Relaxed structures: P-4m2 CdZnTe2(001) [zincblende (100)] on P4mm PbTiO3(100)

4 cells of CdZnTe2(001) on 5 of PbTiO3(100), with [010] along [02-1]; the film is strained by +4.3% and −1.7% in the plane and −1.6% along its normal. The learned potential PET-MAD placed the film on the substrate, for up to three pairs of terminations. DFT then relaxed up to 6 Å on each side of the interface, with the rest of the substrate held and the rest of the film rigid, and the same atoms of each slab alone.

The strained slab of P-4m2 CdZnTe2(001) [zincblende (100)] alone (16 Cd, 32 Te and 16 Zn atoms), relaxed in r2SCAN+rVV10:
64
Lattice="-7.7907 4.1329 0 -3.8953 -8.2659 0 0 0 35.84" pbc="T T F"
Te -4.654 -5.74 6.735
Zn -6.826 -4.612 6.735
Te -8.993 -3.479 6.743
Te -3.15 -1.412 6.743
Te -6.603 0.46 6.734
Zn -8.774 1.588 6.734
Cd -7.786 -1.511 8.443
Cd -1.943 0.556 8.442
Cd -3.894 -3.583 8.463
Cd -5.842 2.617 8.463
Te -5.851 -2.554 10.211
Te -9.729 -0.476 10.212
Te -3.886 1.59 10.212
Te -7.799 3.647 10.212
Zn -6.815 -4.617 11.607
Zn -10.71 -2.55 11.607
Zn -4.867 -0.484 11.607
Zn -8.763 1.583 11.607
Te -4.868 -5.649 13.081
Te -8.763 -3.583 13.081
Te -2.92 -1.516 13.081
Te -6.815 0.55 13.081
Cd -3.896 -3.583 14.738
Cd -7.791 -1.516 14.738
Cd -1.948 0.55 14.738
Cd -5.844 2.617 14.738
Te -5.842 -2.549 16.481
Te -9.738 -0.482 16.481
Te -3.895 1.584 16.481
Te -7.79 3.651 16.481
Zn -6.815 -4.617 17.889
Zn -10.71 -2.55 17.889
Zn -4.867 -0.484 17.889
Zn -8.763 1.583 17.889
Te -4.868 -5.649 19.362
Te -8.763 -3.583 19.362
Te -2.92 -1.516 19.362
Te -6.815 0.55 19.362
Cd -3.896 -3.583 21.019
Cd -7.791 -1.516 21.019
Cd -1.948 0.55 21.019
Cd -5.844 2.617 21.019
Te -5.842 -2.549 22.762
Te -9.738 -0.482 22.762
Te -3.895 1.584 22.762
Te -7.79 3.651 22.762
Zn -6.815 -4.617 24.17
Zn -10.71 -2.55 24.17
Zn -4.867 -0.484 24.17
Zn -8.763 1.583 24.17
Te -4.862 -5.648 25.636
Te -8.771 -3.589 25.636
Te -2.928 -1.522 25.636
Te -6.809 0.551 25.636
Cd -3.893 -3.588 27.32
Cd -7.787 -1.522 27.298
Cd -1.944 0.544 27.298
Cd -5.84 2.612 27.32
Te -5.921 -2.689 29.106
Zn -10.706 -2.542 29.088
Zn -4.863 -0.476 29.088
Te -9.644 -0.332 29.103
Te -3.801 1.734 29.103
Te -7.869 3.51 29.106

The interface (16 Cd, 75 O, 25 Pb, 32 Te, 25 Ti and 16 Zn atoms), relaxed in r2SCAN+rVV10:
189
Lattice="-7.7907 4.1329 0 -3.8953 -8.2659 0 0 0 56" pbc="T T F"
O -7.788 -5.756 6.566
O -3.892 -5.756 6.566
O -7.788 -1.623 6.566
O -3.892 -1.623 6.566
O -7.788 2.51 6.566
O -9.738 -3.665 6.676
O -5.842 -3.665 6.676
O -1.947 -3.665 6.676
O -5.842 0.468 6.676
O -1.947 0.468 6.676
Ti -5.845 -6.03 6.754
Ti -9.741 -1.897 6.754
Ti -5.845 -1.897 6.754
Ti -1.95 -1.897 6.754
Ti -5.845 2.236 6.754
Pb -3.896 -8.19 8.419
Pb -7.791 -4.057 8.419
Pb -3.896 -4.057 8.419
Pb -7.791 0.076 8.419
Pb -3.896 0.076 8.419
O -5.843 -5.753 8.564
O -9.738 -1.62 8.564
O -5.843 -1.62 8.564
O -1.948 -1.62 8.564
O -5.843 2.512 8.564
Ti -5.849 -6.039 10.55
O -7.79 -5.717 10.527
O -3.894 -5.717 10.527
O -9.74 -3.671 10.53
O -5.845 -3.671 10.53
O -1.949 -3.671 10.53
Ti -9.745 -1.906 10.55
Ti -5.849 -1.906 10.55
Ti -1.954 -1.906 10.55
O -7.79 -1.584 10.527
O -3.894 -1.584 10.527
O -5.844 0.461 10.53
O -1.949 0.462 10.53
Ti -5.849 2.227 10.55
O -7.79 2.549 10.527
Pb -3.895 -8.25 12.463
O -5.843 -5.723 12.463
Pb -7.791 -4.117 12.463
Pb -3.895 -4.117 12.463
O -9.738 -1.59 12.463
O -5.843 -1.59 12.463
O -1.948 -1.59 12.463
Pb -7.791 0.016 12.463
Pb -3.895 0.016 12.463
O -5.843 2.542 12.463
Ti -5.843 -6.035 14.411
O -7.791 -5.723 14.411
O -3.895 -5.723 14.411
O -9.738 -3.69 14.411
O -5.843 -3.69 14.411
O -1.948 -3.69 14.411
Ti -9.738 -1.902 14.411
Ti -5.843 -1.902 14.411
Ti -1.948 -1.902 14.411
O -7.791 -1.59 14.411
O -3.895 -1.59 14.411
O -5.843 0.443 14.411
O -1.948 0.443 14.411
Ti -5.843 2.231 14.411
O -7.791 2.542 14.411
Pb -3.895 -8.25 16.358
O -5.843 -5.723 16.358
Pb -7.791 -4.117 16.358
Pb -3.895 -4.117 16.358
O -9.738 -1.59 16.358
O -5.843 -1.59 16.358
O -1.948 -1.59 16.358
Pb -7.791 0.016 16.358
Pb -3.895 0.016 16.358
O -5.843 2.542 16.358
Ti -5.843 -6.035 18.306
O -7.791 -5.723 18.306
O -3.895 -5.723 18.306
O -9.738 -3.69 18.306
O -5.843 -3.69 18.306
O -1.948 -3.69 18.306
Ti -9.738 -1.902 18.306
Ti -5.843 -1.902 18.306
Ti -1.948 -1.902 18.306
O -7.791 -1.59 18.306
O -3.895 -1.59 18.306
O -5.843 0.443 18.306
O -1.948 0.443 18.306
Ti -5.843 2.231 18.306
O -7.791 2.542 18.306
O -5.862 -5.73 20.238
Pb -7.806 -4.148 20.228
Pb -3.87 -4.143 20.229
O -9.75 -1.563 20.214
O -5.814 -1.53 20.221
Pb -7.788 0.018 20.223
Pb -3.918 0.033 20.229
Pb -7.758 4.104 20.239
O -1.953 -1.606 20.278
O -5.844 2.537 20.264
O -3.869 -5.729 22.137
O -7.801 -1.595 22.073
Ti -5.838 -6.076 22.188
O -9.737 -3.759 22.189
O -5.859 -3.693 22.191
Ti -9.704 -1.978 22.191
Ti -5.835 -1.898 22.178
Ti -1.967 -1.869 22.227
O -3.903 -1.54 22.247
O -1.951 0.403 22.247
O -5.806 0.51 22.245
O -7.776 -5.68 22.279
O -2.012 -3.641 22.253
Ti -5.837 2.295 22.336
O -7.815 2.546 22.274
O -5.703 -5.665 24.019
O -9.7 -1.61 24.024
O -5.976 -1.569 24.002
Pb -3.771 -4.369 24.077
Pb -7.423 -4.103 24.054
Pb -7.807 -0.095 24.056
Pb -0.123 0.038 24.091
Pb -4.076 -0.106 24.169
O -2.007 -1.538 24.291
O -5.878 2.579 24.254
Zn -9.37 -5.348 26.141
Zn -2.402 -2.296 26.055
Te -7.02 -5.982 27.031
Te -4.761 -1.78 27.05
Te -8.547 0.224 27.207
Te -11.077 -3.777 27.252
Cd -5.939 -3.886 28.658
Cd -9.809 -1.755 28.819
Cd -3.977 0.26 28.817
Cd -7.862 2.349 28.951
Te -4.011 -4.864 30.506
Te -7.825 -2.818 30.498
Te -2.048 -0.733 30.596
Te -5.88 1.303 30.59
Zn -4.94 -6.945 31.953
Zn -8.835 -4.878 31.953
Zn -2.992 -2.812 31.953
Zn -6.887 -0.745 31.953
Te -6.888 -5.911 33.426
Te -10.783 -3.844 33.426
Te -4.94 -1.778 33.426
Te -8.835 0.288 33.426
Cd -5.916 -3.844 35.084
Cd -9.811 -1.778 35.084
Cd -3.968 0.289 35.084
Cd -7.864 2.355 35.084
Te -3.967 -4.877 36.827
Te -7.862 -2.81 36.827
Te -2.019 -0.744 36.827
Te -5.915 1.322 36.827
Zn -4.94 -6.945 38.234
Zn -8.835 -4.878 38.234
Zn -2.992 -2.812 38.234
Zn -6.887 -0.745 38.234
Te -6.888 -5.911 39.708
Te -10.783 -3.844 39.708
Te -4.94 -1.778 39.708
Te -8.835 0.288 39.708
Cd -5.916 -3.844 41.365
Cd -9.811 -1.778 41.365
Cd -3.968 0.289 41.365
Cd -7.864 2.355 41.365
Te -3.967 -4.877 43.108
Te -7.862 -2.81 43.108
Te -2.019 -0.744 43.108
Te -5.915 1.322 43.108
Zn -4.94 -6.945 44.515
Zn -8.835 -4.878 44.515
Zn -2.992 -2.812 44.515
Zn -6.887 -0.745 44.515
Te -6.882 -5.91 45.982
Te -10.791 -3.85 45.982
Te -4.948 -1.784 45.982
Te -8.829 0.289 45.982
Cd -9.807 -1.784 47.643
Cd -3.964 0.283 47.643
Cd -5.913 -3.849 47.665
Cd -7.86 2.35 47.665
Zn -4.935 -6.937 49.434
Te -3.873 -4.727 49.449
Zn -6.883 -0.737 49.434
Te -5.821 1.473 49.449
Te -7.941 -2.951 49.451
Te -2.098 -0.885 49.451
